Relaxed structures: BeCu2Cl4

In BeCu2Cl4 at 16 GPa, every Be atom was replaced by Mg, Zn or Cd. Each began in the structure of BeCu2Cl4, and the atoms and the lattice relaxed at 16 GPa within its symmetry.

BeCu2Cl4 (I-42m), at 16 GPa, relaxed in r2SCAN (our DFT code):
{"group": "I-42m", "cell": {"a": 4.654, "c": 9.968}, "sites": [["Be", "2a", 0, 0, 0], ["Cl", "8i", 0.2466, 0.2466, 0.3958], ["Cu", "4d", 0, 0.5, 0.25]]}

BeCu2Cl4 (I-42m), at 16 GPa, relaxed in PBEsol (our DFT code):
{"group": "I-42m", "cell": {"a": 4.617, "c": 9.822}, "sites": [["Be", "2a", 0, 0, 0], ["Cl", "8i", 0.2434, 0.2434, 0.3965], ["Cu", "4d", 0, 0.5, 0.25]]}

BeCu2Cl4 (I-42m), at 16 GPa, relaxed in BEEF-vdW (VASP):
{"group": "I-42m", "cell": {"a": 4.656, "c": 10.202}, "sites": [["Be", "2a", 0, 0, 0], ["Cl", "8i", 0.2461, 0.2461, 0.3975], ["Cu", "4d", 0, 0.5, 0.25]]}

BeCu2Cl4 (I-42m), at 16 GPa, relaxed in LDA (GPAW):
{"group": "I-42m", "cell": {"a": 4.581, "c": 9.748}, "sites": [["Be", "2a", 0, 0, 0], ["Cl", "8i", 0.2418, 0.2418, 0.3969], ["Cu", "4d", 0, 0.5, 0.25]]}

BeCu2Cl4 (I-42m), at 16 GPa, relaxed in LAK (VASP):
{"group": "I-42m", "cell": {"a": 4.694, "c": 10.15}, "sites": [["Be", "2a", 0, 0, 0], ["Cl", "8i", 0.2486, 0.2486, 0.3968], ["Cu", "4d", 0, 0.5, 0.25]]}

ZnCu2Cl4 (I-42m), at 16 GPa, relaxed in r2SCAN (our DFT code):
{"group": "I-42m", "cell": {"a": 4.861, "c": 9.798}, "sites": [["Cl", "8i", 0.2226, 0.2226, 0.3878], ["Cu", "4d", 0, 0.5, 0.25], ["Zn", "2a", 0, 0, 0]]}

ZnCu2Cl4 (I-42m), at 16 GPa, relaxed in PBEsol (our DFT code):
{"group": "I-42m", "cell": {"a": 4.847, "c": 9.545}, "sites": [["Cl", "8i", 0.2194, 0.2194, 0.3886], ["Cu", "4d", 0, 0.5, 0.25], ["Zn", "2a", 0, 0, 0]]}

ZnCu2Cl4 (I-42m), at 16 GPa, relaxed in BEEF-vdW (VASP):
{"group": "I-42m", "cell": {"a": 4.888, "c": 10.005}, "sites": [["Cl", "8i", 0.221, 0.221, 0.3888], ["Cu", "4d", 0, 0.5, 0.25], ["Zn", "2a", 0, 0, 0]]}

ZnCu2Cl4 (I-42m), at 16 GPa, relaxed in LDA (GPAW):
{"group": "I-42m", "cell": {"a": 4.794, "c": 9.503}, "sites": [["Cl", "8i", 0.2191, 0.2191, 0.3893], ["Cu", "4d", 0, 0.5, 0.25], ["Zn", "2a", 0, 0, 0]]}

ZnCu2Cl4 (I-42m), at 16 GPa, relaxed in LAK (VASP):
{"group": "I-42m", "cell": {"a": 4.87, "c": 10.168}, "sites": [["Cl", "8i", 0.2232, 0.2232, 0.3881], ["Cu", "4d", 0, 0.5, 0.25], ["Zn", "2a", 0, 0, 0]]}
